Relaxed structures from a DFT study of the coincidence interface of tetragonal MoSi2(110) with N-terminated wurtzite AlN(000-1)

They can include metastable forms and reference structures, such as a clean host or a free molecule. Learned potentials proposed many of the starting structures, and made any amorphous part.

A slab (Al36Mo16N36Si32), relaxed in r2SCAN with the first 18 atoms held:
120
Lattice="9.0347 0 0 4.4959 7.8367 0 0 0 29.3742" pbc="T T F"
N 1.504 0.87 22.785
N 4.516 0.87 22.785
N 7.527 0.87 22.785
N 3.003 3.482 22.785
N 6.014 3.482 22.785
N 9.026 3.482 22.785
N 4.501 6.094 22.785
N 7.513 6.094 22.785
N 10.524 6.094 22.785
Al 1.499 2.611 23.374
Al 4.511 2.611 23.374
Al 7.522 2.611 23.374
Al 2.998 5.223 23.374
Al 6.009 5.223 23.374
Al 9.021 5.223 23.374
Al 4.496 7.836 23.374
Al 7.508 7.836 23.374
Al 10.52 7.836 23.374
Si 3.4 1.968 6.208
Si 7.922 1.973 6.215
Si 5.602 3.243 6.207
Si 10.115 3.238 6.214
Si 5.655 5.888 6.215
Si 10.172 5.89 6.218
Si 7.843 7.16 6.214
Si 12.362 7.158 6.219
Mo 1.116 0.645 6.3
Mo 5.637 0.645 6.287
Mo 3.365 4.567 6.287
Mo 7.886 4.566 6.3
Si 4.525 0.001 8.437
Si 6.748 1.289 8.436
Si 2.254 3.923 8.437
Si 4.477 5.21 8.436
Si 9.003 5.213 8.441
Si 4.496 7.836 8.444
Si 2.222 1.286 8.461
Mo 4.501 2.605 8.467
Mo 9.019 2.605 8.492
Si 6.78 3.926 8.461
Mo 6.748 6.525 8.492
Mo 11.266 6.524 8.498
Mo 1.116 0.645 10.73
Mo 5.636 0.644 10.709
Si 7.928 1.948 10.737
Si 3.385 1.959 10.689
Si 5.617 3.252 10.69
Si 10.105 3.263 10.737
Mo 3.364 4.567 10.709
Mo 7.883 4.565 10.714
Si 5.636 5.905 10.737
Si 7.86 7.139 10.737
Si 10.154 5.88 10.808
Si 12.375 7.166 10.805
Si 2.241 1.297 12.849
Si 6.783 3.927 12.835
Si 11.226 3.923 12.848
Si 8.991 7.784 12.848
Si 6.785 1.309 12.856
Mo 4.502 2.606 12.893
Si 4.513 5.232 12.856
Mo 9.015 2.604 13.089
Mo 6.746 6.522 13.089
Mo 11.268 6.525 13.058
Si 9.016 5.221 13.546
Si 13.52 7.829 13.478
N 4.512 2.612 15.185
N 7.59 2.615 15.215
N 10.46 2.601 15.216
N 6.046 5.28 15.215
N 12.007 5.277 15.192
N 7.462 7.777 15.216
N 10.553 7.787 15.192
N 13.519 7.828 15.286
N 9.028 5.228 15.351
Al 4.511 0.854 15.681
Al 2.986 3.486 15.681
Al 6.031 3.492 15.699
Al 1.516 0.876 15.822
Al 7.505 0.887 15.818
Al 4.505 6.066 15.818
Al 9.029 3.472 15.908
Al 7.506 6.102 15.908
Al 10.547 6.108 15.89
N 1.504 0.87 17.742
N 4.515 0.859 17.67
N 7.523 0.872 17.738
N 2.993 3.487 17.67
N 6.023 3.487 17.678
N 4.501 6.089 17.738
N 9.026 3.489 17.796
N 7.519 6.091 17.796
N 10.524 6.094 17.783
Al 4.507 2.609 18.245
Al 3.02 0.01 18.325
Al 6.011 0.01 18.324
Al 1.512 2.612 18.325
Al 7.506 2.614 18.327
Al 3.001 5.207 18.324
Al 6.004 5.208 18.327
Al 13.527 7.833 18.328
Al 9.024 5.225 18.379
N 4.508 2.609 20.209
N 3.012 0.002 20.251
N 6.017 0.002 20.25
N 1.502 2.61 20.251
N 7.514 2.61 20.252
N 2.997 5.217 20.25
N 6.004 5.217 20.252
N 9.02 5.223 20.283
N 13.527 7.833 20.252
Al 1.504 0.87 20.841
Al 4.514 0.878 20.838
Al 7.524 0.87 20.842
Al 3.009 3.477 20.838
Al 6.005 3.477 20.838
Al 9.026 3.477 20.844
Al 4.5 6.092 20.842
Al 7.508 6.097 20.844
Al 10.529 6.097 20.845

A slab (Al36Mo20N36Si40), relaxed in r2SCAN with the first 18 atoms held:
132
Lattice="9.0347 0 0 4.4959 7.8367 0 0 0 29.3742" pbc="T T F"
N 1.503 0.871 22.785
N 4.515 0.871 22.785
N 7.527 0.871 22.785
N 3.002 3.483 22.785
N 6.014 3.483 22.785
N 9.025 3.483 22.785
N 4.501 6.095 22.785
N 7.512 6.095 22.785
N 10.524 6.095 22.785
Al 0 0 23.374
Al 3.012 0 23.374
Al 6.023 0 23.374
Al 1.499 2.612 23.374
Al 4.51 2.612 23.374
Al 7.522 2.612 23.374
Al 2.997 5.224 23.374
Al 6.009 5.224 23.374
Al 9.02 5.224 23.374
Si 1.791 1.102 3.79
Si 6.316 1.104 3.79
Si 3.984 2.37 3.786
Si 8.508 2.374 3.796
Si 4.042 5.024 3.8
Si 8.567 5.022 3.787
Si 6.23 6.291 3.799
Si 10.756 6.294 3.797
Mo 6.275 3.698 3.874
Mo 10.793 3.699 3.887
Mo 8.521 7.612 3.88
Mo 13.038 7.616 3.889
Si 0.615 0.42 6.041
Si 5.142 0.422 6.019
Si 5.161 3.057 6.015
Si 9.682 3.054 6.038
Si 2.87 4.347 6.036
Si 7.39 4.345 6.015
Si 7.404 6.969 6.027
Si 11.928 6.969 6.047
Mo 2.89 1.735 6.067
Mo 7.407 1.748 6.071
Mo 5.138 5.649 6.08
Mo 9.66 5.662 6.074
Si 1.753 1.089 8.315
Si 6.314 1.078 8.295
Si 4.004 2.383 8.252
Si 8.534 2.377 8.325
Mo 6.279 3.708 8.313
Mo 10.799 3.684 8.335
Si 8.55 5.012 8.286
Si 6.225 6.305 8.332
Mo 8.523 7.609 8.319
Mo 13.037 7.609 8.321
Si 4.007 5.01 8.372
Si 10.794 6.301 8.355
Si 5.102 3.016 10.419
Si 5.184 0.489 10.478
Mo 2.914 1.748 10.507
Mo 7.425 1.736 10.509
Si 7.484 4.332 10.466
Mo 9.65 5.637 10.535
Si 7.298 7.08 10.474
Si 9.641 3.045 10.572
Mo 5.071 5.665 10.601
Si 0.649 0.5 10.653
Si 2.861 4.269 10.689
Si 11.95 6.992 10.738
Si 6.328 3.356 12.391
Mo 7.279 5.78 12.506
Si 9.316 7.105 12.487
Mo 1.682 2.554 12.882
Mo 11.766 5.385 12.947
Mo 13.479 7.763 12.993
Si 2.568 0.293 13.337
Si 4.084 3.011 13.341
Si 8.143 2.255 13.408
Si 9.352 4.722 13.359
Si 5.104 5.33 13.372
Si 11.135 7.745 13.579
N 3.005 0.025 15.144
N 4.49 2.65 15.122
N 5.928 5.217 15.101
N 7.597 2.571 15.187
N 9.003 5.166 15.193
N 6.081 0.032 15.29
N 1.524 2.599 15.264
N 11.984 5.238 15.272
N 4.53 7.827 15.302
Al 4.515 0.902 15.743
Al 6.049 3.464 15.708
Al 7.477 6.087 15.706
Al 1.506 0.889 15.837
Al 2.974 3.507 15.822
Al 4.445 6.111 15.849
Al 10.497 6.081 15.821
Al 7.606 0.869 15.913
Al 9.078 3.452 15.866
N 6.031 3.474 17.649
N 7.503 6.093 17.646
N 4.518 0.88 17.669
N 3.013 3.487 17.74
N 10.504 6.102 17.736
N 1.516 0.868 17.753
N 7.54 0.876 17.786
N 9.031 3.48 17.757
N 4.499 6.088 17.751
Al 6.013 0.005 18.33
Al 1.513 2.608 18.345
Al 4.522 2.615 18.308
Al 6.012 5.212 18.303
Al 9.001 5.23 18.324
Al 12.019 5.225 18.337
Al 7.518 7.829 18.307
Al 7.52 2.621 18.351
Al 4.513 7.828 18.357
N 6.017 0.001 20.241
N 4.517 2.61 20.227
N 6.012 5.217 20.223
N 9.011 5.226 20.237
N 12.025 5.225 20.249
N 7.515 7.829 20.227
N 1.5 2.61 20.255
N 7.517 2.615 20.252
N 4.499 7.832 20.261
Al 3.007 3.483 20.85
Al 4.503 6.089 20.85
Al 1.512 0.868 20.852
Al 4.515 0.872 20.852
Al 7.526 0.87 20.853
Al 6.013 3.484 20.858
Al 9.027 3.485 20.854
Al 7.51 6.094 20.853
Al 10.518 6.097 20.851

A slab (Al36Mo18N36Si36), relaxed in r2SCAN with the first 18 atoms held:
126
Lattice="9.0347 0 0 4.4959 7.8367 0 0 0 29.3742" pbc="T T F"
N 3.007 1.741 22.785
N 6.018 1.741 22.785
N 9.03 1.741 22.785
N 4.505 4.354 22.785
N 7.517 4.354 22.785
N 10.529 4.354 22.785
N 6.004 6.966 22.785
N 9.016 6.966 22.785
N 12.027 6.966 22.785
Al 0 0 23.374
Al 3.012 0 23.374
Al 6.023 0 23.374
Al 1.499 2.612 23.374
Al 4.51 2.612 23.374
Al 7.522 2.612 23.374
Al 2.997 5.224 23.374
Al 6.009 5.224 23.374
Al 9.02 5.224 23.374
Si 2.811 0.71 4.439
Si 7.331 0.709 4.446
Si 5.004 1.979 4.439
Si 9.521 1.979 4.447
Si 5.06 4.629 4.448
Si 9.577 4.629 4.445
Si 7.253 5.897 4.445
Si 11.772 5.899 4.442
Mo 2.772 3.307 4.52
Mo 7.291 3.304 4.518
Mo 5.023 7.221 4.521
Mo 9.541 7.22 4.517
Si 1.637 0.028 6.677
Si 6.156 0.031 6.675
Mo 3.906 1.341 6.702
Mo 8.427 1.342 6.715
Si 1.661 2.66 6.678
Si 6.179 2.658 6.674
Si 3.886 3.947 6.678
Si 8.406 3.947 6.673
Mo 6.157 5.263 6.717
Mo 10.675 5.265 6.714
Si 3.912 6.577 6.676
Si 8.429 6.578 6.676
Si 2.793 0.705 8.947
Mo 2.781 3.301 8.947
Mo 7.295 3.293 8.932
Si 7.297 0.69 8.975
Si 5.024 1.992 8.963
Si 9.551 1.995 8.987
Si 5.026 4.61 8.973
Si 9.564 4.609 8.966
Si 7.281 5.909 8.971
Si 11.798 5.92 8.968
Mo 5.019 7.232 8.967
Mo 9.534 7.233 8.957
Si 1.654 0.136 11.135
Si 6.163 2.635 11.142
Mo 6.16 5.242 11.15
Mo 10.647 5.238 11.146
Mo 8.445 1.29 11.235
Mo 3.928 1.4 11.224
Si 8.467 3.903 11.201
Si 3.857 3.99 11.227
Si 3.884 6.53 11.248
Si 8.489 6.522 11.185
Si 1.683 2.701 11.264
Si 10.67 7.827 11.268
Mo 7.366 2.992 13.226
Mo 7.397 7.471 13.156
Si 0.42 0.169 13.361
Si 4.886 2.41 13.393
Si 8.719 5.22 13.468
Si 6.339 5.244 13.598
N 9.034 0.023 15.095
N 4.508 2.586 15.124
N 9.044 5.234 15.233
N 7.513 7.808 15.236
N 6.012 0.038 15.282
N 7.504 2.637 15.287
N 10.512 2.593 15.282
N 3.022 5.225 15.281
N 6.004 5.224 15.328
Al 10.591 4.326 15.741
Al 11.982 6.952 15.696
Al 2.96 1.738 15.753
Al 9.034 1.77 15.808
Al 4.449 4.344 15.808
Al 5.988 7.001 15.844
Al 9.063 6.998 15.825
Al 6.027 1.713 15.85
Al 7.552 4.346 15.913
N 3.026 1.733 17.71
N 9.009 1.725 17.736
N 4.52 4.328 17.733
N 10.512 4.358 17.732
N 5.988 6.975 17.74
N 12.046 6.983 17.709
N 6.007 1.763 17.762
N 7.524 4.365 17.784
N 9.005 6.955 17.752
Al 3.015 0.004 18.324
Al 9.019 0.001 18.347
Al 1.501 2.612 18.266
Al 7.521 2.61 18.346
Al 5.999 5.227 18.339
Al 12.032 5.233 18.252
Al 10.53 7.835 18.285
Al 4.502 2.608 18.352
Al 9.041 5.229 18.355
N 6.027 0.002 20.239
N 1.501 2.609 20.229
N 3.003 5.227 20.226
N 0.003 0.002 20.265
N 3.011 0.001 20.252
N 4.508 2.613 20.268
N 7.524 2.615 20.265
N 6.009 5.229 20.258
N 9.024 5.227 20.272
Al 2.999 1.742 20.837
Al 6.018 1.736 20.838
Al 9.036 1.745 20.837
Al 10.539 4.35 20.82
Al 4.498 4.358 20.835
Al 7.517 4.356 20.845
Al 6.004 6.968 20.845
Al 9.02 6.971 20.835
Al 12.023 6.961 20.827

A slab (Al36Mo19N36Si38), relaxed in r2SCAN with the first 18 atoms held:
129
Lattice="9.0347 0 0 4.4959 7.8367 0 0 0 29.3742" pbc="T T F"
N 3.007 1.741 22.785
N 6.018 1.741 22.785
N 9.03 1.741 22.785
N 4.505 4.354 22.785
N 7.517 4.354 22.785
N 10.529 4.354 22.785
N 6.004 6.966 22.785
N 9.016 6.966 22.785
N 12.027 6.966 22.785
Al 0 0 23.374
Al 3.012 0 23.374
Al 6.023 0 23.374
Al 1.499 2.612 23.374
Al 4.51 2.612 23.374
Al 7.522 2.612 23.374
Al 2.997 5.224 23.374
Al 6.009 5.224 23.374
Al 9.02 5.224 23.374
Si 3.531 0.897 4.201
Si 8.05 0.9 4.216
Si 5.724 2.168 4.205
Si 10.241 2.167 4.216
Si 5.778 4.814 4.218
Si 10.295 4.816 4.211
Si 7.971 6.086 4.214
Si 12.489 6.086 4.207
Mo 3.491 3.494 4.289
Mo 8.01 3.494 4.292
Mo 5.741 7.408 4.288
Mo 10.26 7.408 4.288
Si 2.356 0.216 6.441
Si 6.876 0.218 6.445
Si 2.38 2.848 6.446
Si 6.898 2.848 6.446
Si 4.6 4.133 6.449
Si 9.123 4.137 6.445
Si 4.63 6.767 6.436
Si 9.143 6.762 6.442
Mo 4.628 1.526 6.465
Mo 9.147 1.538 6.486
Mo 6.874 5.447 6.491
Mo 11.391 5.456 6.481
Si 3.504 0.882 8.719
Si 8.04 0.896 8.733
Si 5.733 2.165 8.715
Mo 3.498 3.485 8.703
Mo 8.021 3.48 8.743
Si 5.745 4.805 8.736
Si 10.28 4.788 8.742
Si 7.998 6.095 8.739
Si 12.525 6.103 8.722
Mo 5.741 7.421 8.719
Mo 10.251 7.41 8.72
Si 10.282 2.185 8.759
Si 6.924 0.232 10.925
Si 2.354 0.251 10.91
Si 6.805 2.838 10.896
Mo 11.433 5.473 10.908
Mo 4.588 1.539 10.95
Si 4.59 4.123 10.979
Si 9.104 4.111 11.047
Mo 6.851 5.409 10.96
Si 9.167 6.692 11
Si 4.649 6.755 10.995
Mo 9.233 1.519 11.069
Si 2.414 2.868 11.099
Mo 7.722 3.058 13.13
Mo 7.779 7.48 13.075
Mo 10.446 7.561 13.112
Si 8.413 0.435 13.329
Si 5.157 2.205 13.317
Si 10.193 2.939 13.424
Si 11.415 5.173 13.376
Si 6.593 5.265 13.451
Si 8.974 5.291 13.658
N 4.559 2.579 15.048
N 9.005 0.059 15.086
N 2.989 5.166 15.127
N 1.503 2.609 15.209
N 5.999 5.267 15.181
N 7.513 7.832 15.173
N 7.524 2.666 15.348
N 10.513 7.812 15.326
N 9.035 5.237 15.465
Al 3.039 1.732 15.716
Al 4.52 4.315 15.702
Al 12.029 6.946 15.74
Al 5.977 7.028 15.73
Al 6.059 1.72 15.816
Al 9.008 1.767 15.824
Al 10.55 4.331 15.917
Al 7.489 4.363 15.914
Al 9.003 7.013 15.892
N 4.509 4.342 17.642
N 6.017 1.743 17.735
N 9.04 1.738 17.737
N 3.018 1.75 17.662
N 12.048 6.946 17.688
N 5.99 6.98 17.671
N 10.546 4.344 17.781
N 7.5 4.372 17.796
N 9.006 6.979 17.788
Al 2.997 0.016 18.32
Al 1.517 2.593 18.343
Al 4.514 2.613 18.315
Al 7.523 2.614 18.335
Al 3.027 5.222 18.332
Al 5.986 5.245 18.321
Al 4.495 7.834 18.326
Al 10.538 7.834 18.316
Al 9.022 5.235 18.357
N 0.002 0.001 20.238
N 3.005 0.009 20.237
N 6.036 0 20.239
N 1.508 2.608 20.248
N 4.511 2.618 20.231
N 7.527 2.613 20.249
N 3.01 5.225 20.239
N 5.999 5.234 20.236
N 9.027 5.226 20.262
Al 6.021 1.741 20.846
Al 7.513 4.357 20.846
Al 9.017 6.973 20.843
Al 3.012 1.742 20.859
Al 9.031 1.741 20.853
Al 4.508 4.353 20.859
Al 10.535 4.353 20.852
Al 6.002 6.97 20.856
Al 12.031 6.966 20.855

A slab (Al36Mo15N36Si30), relaxed in r2SCAN with the first 18 atoms held:
117
Lattice="9.0347 0 0 4.4959 7.8367 0 0 0 29.3742" pbc="T T F"
N 1.503 0.871 22.785
N 4.515 0.871 22.785
N 7.526 0.871 22.785
N 3.002 3.484 22.785
N 6.013 3.484 22.785
N 9.025 3.484 22.785
N 4.5 6.096 22.785
N 7.512 6.096 22.785
N 10.523 6.096 22.785
Al 0 0.001 23.374
Al 3.011 0.001 23.374
Al 6.023 0.001 23.374
Al 1.498 2.613 23.374
Al 4.51 2.613 23.374
Al 7.521 2.613 23.374
Al 2.997 5.225 23.374
Al 6.008 5.225 23.374
Al 9.02 5.225 23.374
Si 2.641 1.53 6.478
Si 7.159 1.537 6.458
Si 4.842 2.805 6.483
Si 9.363 2.801 6.468
Si 4.895 5.446 6.458
Si 9.417 5.455 6.521
Si 7.088 6.729 6.468
Si 11.594 6.716 6.52
Mo 0.346 0.201 6.56
Mo 4.874 0.209 6.555
Mo 2.606 4.125 6.555
Mo 7.14 4.136 6.555
Si 5.985 0.847 8.723
Si 1.469 0.852 8.72
Mo 3.737 2.165 8.725
Mo 8.249 2.183 8.709
Si 6.022 3.488 8.697
Si 10.522 3.488 8.727
Si 3.712 4.771 8.723
Mo 5.998 6.07 8.709
Si 8.261 7.392 8.727
Si 12.765 7.394 8.745
Si 8.257 4.783 8.761
Mo 10.513 6.09 8.761
Mo 0.338 0.197 10.895
Si 7.135 1.479 10.945
Si 4.902 2.84 10.874
Si 4.833 5.454 10.945
Mo 4.875 0.204 10.976
Si 2.622 1.519 11.021
Si 9.393 2.821 10.98
Mo 2.602 4.128 10.976
Mo 7.108 4.118 10.989
Si 7.121 6.745 10.98
Si 11.616 6.729 11.129
Si 9.442 5.47 11.312
Mo 3.982 2.307 13.063
Mo 8.049 2.309 13.067
Mo 6.008 5.833 13.067
Si 6.046 0.688 13.307
Si 3.605 4.903 13.307
Si 8.432 4.884 13.365
Si 0.106 0.062 13.482
Si 2.917 0.059 13.491
Si 1.502 2.502 13.491
N 6.014 0.023 15.083
N 3.012 5.207 15.083
N 8.986 5.206 15.13
N 7.55 2.597 15.247
N 6.009 5.258 15.247
N 0.006 0.004 15.31
N 3.012 0.001 15.329
N 1.5 2.613 15.329
N 4.484 2.598 15.251
Al 10.521 6.094 15.63
Al 6.013 3.484 15.7
Al 4.534 0.89 15.821
Al 7.506 0.885 15.811
Al 3.027 3.491 15.821
Al 9.005 3.484 15.837
Al 4.502 6.072 15.811
Al 7.502 6.078 15.837
Al 1.509 0.875 15.938
N 10.525 6.096 17.617
N 4.526 0.864 17.738
N 7.518 0.861 17.728
N 3 3.497 17.738
N 6.016 3.485 17.691
N 9.029 3.494 17.746
N 4.488 6.094 17.728
N 7.522 6.094 17.746
N 1.504 0.872 17.801
Al 4.521 2.619 18.306
Al 7.508 2.616 18.307
Al 6.005 5.212 18.307
Al 9.036 5.234 18.319
Al 12.014 5.235 18.316
Al 10.518 7.817 18.316
Al 13.514 7.828 18.347
Al 10.534 2.629 18.352
Al 7.521 7.83 18.352
N 4.508 2.612 20.238
N 7.518 2.61 20.238
N 6.005 5.223 20.238
N 9.026 5.229 20.24
N 12.021 5.229 20.238
N 10.517 7.826 20.238
N 10.531 2.615 20.26
N 7.508 7.835 20.26
N 13.524 7.834 20.256
Al 1.502 0.871 20.849
Al 4.519 0.873 20.844
Al 7.522 0.872 20.845
Al 3.005 3.486 20.844
Al 6.013 3.483 20.84
Al 9.021 3.486 20.844
Al 4.499 6.092 20.845
Al 7.512 6.091 20.844
Al 10.523 6.096 20.858

A slab (Al36Mo19N36Si38), relaxed in r2SCAN with the first 18 atoms held:
129
Lattice="9.0347 0 0 4.4959 7.8367 0 0 0 29.3742" pbc="T T F"
N 1.503 0.871 22.785
N 4.515 0.871 22.785
N 7.527 0.871 22.785
N 3.002 3.483 22.785
N 6.014 3.483 22.785
N 9.025 3.483 22.785
N 4.501 6.095 22.785
N 7.512 6.095 22.785
N 10.524 6.095 22.785
Al 0 0 23.374
Al 3.012 0 23.374
Al 6.023 0 23.374
Al 1.499 2.612 23.374
Al 4.51 2.612 23.374
Al 7.522 2.612 23.374
Al 2.997 5.224 23.374
Al 6.009 5.224 23.374
Al 9.02 5.224 23.374
Si 2.264 1.324 4.33
Si 6.773 1.321 4.344
Si 4.455 2.593 4.336
Si 8.963 2.59 4.329
Si 4.516 5.247 4.328
Si 9.024 5.244 4.335
Si 6.707 6.516 4.344
Si 11.216 6.513 4.331
Mo 4.492 0 4.435
Mo 9.009 0 4.417
Mo 6.739 3.919 4.422
Mo 11.257 3.918 4.411
Si 10.14 3.272 6.545
Si 3.34 4.565 6.545
Si 1.09 0.645 6.566
Si 5.598 0.641 6.59
Mo 3.356 1.968 6.619
Mo 7.871 1.952 6.609
Si 5.631 3.275 6.577
Si 7.849 4.561 6.577
Mo 5.608 5.885 6.608
Mo 10.124 5.868 6.618
Si 7.883 7.196 6.591
Si 12.39 7.192 6.566
Si 2.243 1.303 8.841
Si 8.983 2.609 8.824
Mo 6.741 3.918 8.843
Mo 11.258 3.916 8.842
Si 4.496 5.227 8.821
Si 11.237 6.535 8.841
Mo 4.491 0.001 8.891
Mo 9.009 0.002 8.851
Si 6.75 1.3 8.886
Si 4.507 2.587 8.865
Si 8.975 5.248 8.863
Si 6.73 6.538 8.878
Si 10.05 3.393 10.947
Si 3.425 4.448 10.942
Si 1.137 0.648 11.064
Mo 3.394 1.923 11.135
Mo 7.913 2 11.077
Mo 5.569 5.839 11.061
Mo 10.086 5.907 11.125
Si 12.338 7.191 11.063
Si 5.667 3.238 11.177
Si 7.815 4.599 11.171
Si 5.608 0.714 11.316
Si 7.879 7.119 11.273
Mo 1.476 2.449 13.127
Mo 12.032 5.396 13.132
Mo 13.512 7.833 13.239
Si 2.522 0.133 13.355
Si 3.958 3.069 13.37
Si 9.598 4.792 13.403
Si 10.974 7.688 13.39
Si 8.047 2.291 13.487
Si 5.473 5.517 13.458
N 4.485 2.637 15.104
N 6.012 5.219 15.148
N 9.038 5.197 15.133
N 7.519 7.83 15.124
N 5.997 0.003 15.164
N 7.516 2.612 15.179
N 1.51 2.59 15.355
N 12.026 5.23 15.364
N 4.505 7.83 15.415
Al 4.501 0.896 15.727
Al 5.999 3.476 15.745
Al 7.54 6.084 15.727
Al 7.525 0.854 15.832
Al 9.047 3.468 15.837
Al 10.522 6.095 15.814
Al 1.514 0.867 15.861
Al 2.979 3.496 15.853
Al 4.484 6.095 15.875
N 4.51 0.88 17.658
N 7.504 0.879 17.738
N 6.01 3.482 17.663
N 9.01 3.489 17.736
N 7.516 6.091 17.654
N 10.502 6.108 17.73
N 1.521 0.86 17.769
N 3.01 3.48 17.762
N 4.513 6.082 17.774
Al 6.002 0.008 18.331
Al 9.031 -0.001 18.327
Al 1.498 2.608 18.334
Al 4.512 2.609 18.325
Al 7.506 2.616 18.335
Al 6.02 5.217 18.324
Al 9.008 5.228 18.334
Al 12.022 5.227 18.332
Al 7.52 7.827 18.321
N 6.013 0.002 20.24
N 9.027 0.001 20.245
N 4.514 2.607 20.236
N 7.513 2.614 20.241
N 10.527 2.612 20.248
N 6.016 5.218 20.236
N 9.012 5.224 20.241
N 12.023 5.226 20.248
N 7.514 7.828 20.235
Al 1.503 0.868 20.844
Al 3.001 3.483 20.847
Al 4.5 6.094 20.843
Al 4.513 0.871 20.86
Al 7.523 0.87 20.852
Al 6.012 3.482 20.86
Al 9.022 3.483 20.854
Al 7.512 6.094 20.861
Al 10.52 6.097 20.854

A slab (Al36Mo19N36Si38), relaxed in r2SCAN with the first 18 atoms held:
129
Lattice="9.0347 0 0 4.4959 7.8367 0 0 0 29.3742" pbc="T T F"
N 3.007 1.741 22.785
N 6.018 1.741 22.785
N 9.03 1.741 22.785
N 4.505 4.354 22.785
N 7.517 4.354 22.785
N 10.529 4.354 22.785
N 6.004 6.966 22.785
N 9.016 6.966 22.785
N 12.027 6.966 22.785
Al 0 0 23.374
Al 3.012 0 23.374
Al 6.023 0 23.374
Al 1.499 2.612 23.374
Al 4.51 2.612 23.374
Al 7.522 2.612 23.374
Al 2.997 5.224 23.374
Al 6.009 5.224 23.374
Al 9.02 5.224 23.374
Si 1.817 1.541 4.316
Si 6.33 1.537 4.317
Si 4.01 2.808 4.323
Si 8.523 2.807 4.309
Si 4.068 5.459 4.312
Si 8.585 5.458 4.322
Si 6.256 6.729 4.322
Si 10.772 6.73 4.32
Mo 4.046 0.214 4.415
Mo 8.561 0.215 4.41
Mo 6.294 4.131 4.409
Mo 10.815 4.135 4.404
Si 9.698 3.49 6.543
Si 2.893 4.781 6.543
Si 0.644 0.859 6.556
Si 5.154 0.856 6.565
Mo 2.91 2.176 6.602
Mo 7.429 2.171 6.594
Si 5.184 3.494 6.563
Si 7.41 4.778 6.552
Mo 5.164 6.097 6.597
Mo 9.675 6.09 6.61
Si 7.43 7.407 6.561
Si 11.947 7.407 6.558
Mo 8.569 0.209 8.845
Si 6.302 1.522 8.83
Si 4.033 2.817 8.825
Si 8.544 2.83 8.815
Mo 6.29 4.14 8.83
Mo 10.814 4.138 8.842
Si 4.047 5.456 8.838
Si 10.802 6.742 8.848
Mo 4.042 0.215 8.877
Si 1.794 1.519 8.853
Si 8.536 5.453 8.866
Si 6.282 6.74 8.868
Si 5.252 0.831 11.049
Mo 7.446 2.179 10.992
Si 5.155 3.534 11
Si 9.603 3.547 10.974
Si 2.94 4.68 11.002
Si 0.691 0.806 11.07
Mo 2.906 2.178 11.101
Mo 5.168 6.079 11.112
Mo 9.664 6.091 11.093
Si 11.907 7.433 11.097
Si 7.422 7.299 11.229
Si 7.427 4.793 11.253
Mo 10.017 2.332 13.044
Mo 5.011 2.285 13.073
Mo 11.896 5.84 13.084
Si 3.077 0.592 13.312
Si 5.803 4.755 13.299
Si 9.344 4.825 13.329
Si 8.893 0.076 13.441
Si 6.118 0.108 13.499
Si 7.518 2.784 13.467
N 3.013 0.016 15.094
N 6.007 5.219 15.107
N 9.021 5.229 15.139
N 4.534 2.586 15.246
N 10.508 2.589 15.229
N 12.029 5.262 15.213
N 6.035 0 15.326
N 7.524 2.629 15.303
N 4.493 7.824 15.29
Al 4.478 4.339 15.747
Al 3.001 1.766 15.785
Al 10.551 4.337 15.755
Al 7.515 4.385 15.814
Al 6.02 6.955 15.752
Al 8.998 6.961 15.778
Al 9.047 1.744 15.859
Al 6.002 1.759 15.88
Al 12.033 6.935 15.891
N 3.003 1.734 17.714
N 4.507 4.358 17.696
N 7.514 4.366 17.714
N 10.523 4.355 17.703
N 6.016 6.958 17.679
N 9.002 6.962 17.694
N 6.022 1.742 17.772
N 9.023 1.737 17.759
N 12.027 6.965 17.777
Al 3.01 0 18.324
Al 1.501 2.617 18.32
Al 4.504 2.62 18.32
Al 7.525 2.622 18.347
Al 2.997 5.212 18.325
Al 6.003 5.227 18.322
Al 9.027 5.227 18.324
Al 4.511 7.831 18.336
Al 10.51 7.833 18.341
N 3.013 -0.001 20.237
N 1.503 2.615 20.24
N 4.509 2.617 20.24
N 2.999 5.22 20.242
N 6.01 5.228 20.236
N 9.023 5.228 20.238
N 4.505 7.835 20.248
N 7.525 2.62 20.254
N 10.515 7.835 20.251
Al 3.006 1.743 20.848
Al 6.015 1.743 20.848
Al 9.033 1.742 20.849
Al 12.028 6.963 20.846
Al 4.505 4.353 20.851
Al 7.517 4.358 20.854
Al 10.529 4.353 20.851
Al 6.007 6.965 20.856
Al 9.013 6.965 20.856
